Relaxed crystal structures

YH (P42/mmc), relaxed in r2SCAN+rVV10:
{"group": "P4_2/mmc", "cell": {"a": 3.691, "c": 5.041}, "sites": [["Y", "2c", 0, 0.5, 0], ["H", "2e", 0, 0, 0.25]]}

YHSe (P4/nmm), no spin, relaxed in r2SCAN+rVV10:
{"group": "P4/nmm", "origin": 1, "cell": {"a": 3.855, "c": 6.741}, "sites": [["H", "2a", 0, 0, 0], ["Y", "2c", 0, 0.5, 0.2002], ["Se", "2c", 0, 0.5, 0.6568]]}

Y2H3Se (P4/nmm), relaxed in r2SCAN+rVV10:
{"group": "P4/nmm", "origin": 1, "cell": {"a": 3.815, "c": 11.695}, "sites": [["H", "2a", 0, 0, 0], ["Y", "2c", 0, 0.5, 0.1078], ["H", "4f", 0, 0, 0.2077], ["Y", "2c", 0, 0.5, 0.677], ["Se", "2c", 0, 0.5, 0.4037]]}

Y2H3S (P4/nmm), relaxed in r2SCAN+rVV10:
{"group": "P4/nmm", "origin": 1, "cell": {"a": 3.741, "c": 11.509}, "sites": [["H", "2a", 0, 0, 0], ["Y", "2c", 0, 0.5, 0.111], ["H", "4f", 0, 0, 0.2166], ["Y", "2c", 0, 0.5, 0.662], ["S", "2c", 0, 0.5, 0.407]]}

YH3 (P63/mmc), relaxed in r2SCAN+rVV10:
{"group": "P6_3/mmc", "cell": {"a": 3.657, "c": 6.584}, "sites": [["Y", "2c", "1/3", "2/3", 0.25], ["H", "2b", 0, 0, 0.25], ["H", "4f", "1/3", "2/3", 0.5928]]}

Y5H7Se4 (R3m), relaxed in r2SCAN+rVV10:
{"group": "R3m", "cell": {"a": 3.787, "c": 56.618}, "sites": [["Y", "3a", 0, 0, 0], ["Y", "3a", 0, 0, 0.0701], ["Y", "3a", 0, 0, 0.1393], ["Y", "3a", 0, 0, 0.2085], ["Y", "3a", 0, 0, 0.2782], ["H", "3a", 0, 0, 0.3237], ["H", "3a", 0, 0, 0.4033], ["H", "3a", 0, 0, 0.4726], ["H", "3a", 0, 0, 0.5418], ["H", "3a", 0, 0, 0.6108], ["H", "3a", 0, 0, 0.6528], ["H", "3a", 0, 0, 0.9615], ["Se", "3a", 0, 0, 0.7019], ["Se", "3a", 0, 0, 0.7713], ["Se", "3a", 0, 0, 0.8405], ["Se", "3a", 0, 0, 0.9098]]}

Y6H8Se5 (R3m), relaxed in r2SCAN+rVV10:
{"group": "R3m", "cell": {"a": 3.817, "c": 70.524}, "sites": [["Y", "3a", 0, 0, 0], ["Y", "3a", 0, 0, 0.0561], ["Y", "3a", 0, 0, 0.1115], ["Y", "3a", 0, 0, 0.167], ["Y", "3a", 0, 0, 0.2229], ["Y", "3a", 0, 0, 0.6007], ["H", "3a", 0, 0, 0.6644], ["H", "3a", 0, 0, 0.7236], ["H", "3a", 0, 0, 0.7791], ["H", "3a", 0, 0, 0.8347], ["H", "3a", 0, 0, 0.894], ["H", "3a", 0, 0, 0.3221], ["H", "3a", 0, 0, 0.5697], ["H", "3a", 0, 0, 0.2548], ["Se", "3a", 0, 0, 0.3623], ["Se", "3a", 0, 0, 0.4179], ["Se", "3a", 0, 0, 0.4734], ["Se", "3a", 0, 0, 0.5289], ["Se", "3a", 0, 0, 0.9565]]}

YHSe (R-3m), no spin, relaxed in r2SCAN+rVV10:
{"group": "R-3m", "cell": {"a": 4.107, "c": 27.022}, "sites": [["Y", "6c", 0, 0, 0.3915], ["H", "6c", 0, 0, 0.3097], ["Se", "6c", 0, 0, 0.1081]]}

Y3H5Se (P4/nmm), relaxed in r2SCAN+rVV10:
{"group": "P4/nmm", "origin": 1, "cell": {"a": 3.766, "c": 16.985}, "sites": [["H", "2a", 0, 0, 0], ["Y", "2c", 0, 0.5, 0.0736], ["H", "4f", 0, 0, 0.1498], ["Y", "2c", 0, 0.5, 0.7765], ["H", "4f", 0, 0, 0.2952], ["Y", "2c", 0, 0.5, 0.3758], ["Se", "2c", 0, 0.5, 0.5667]]}
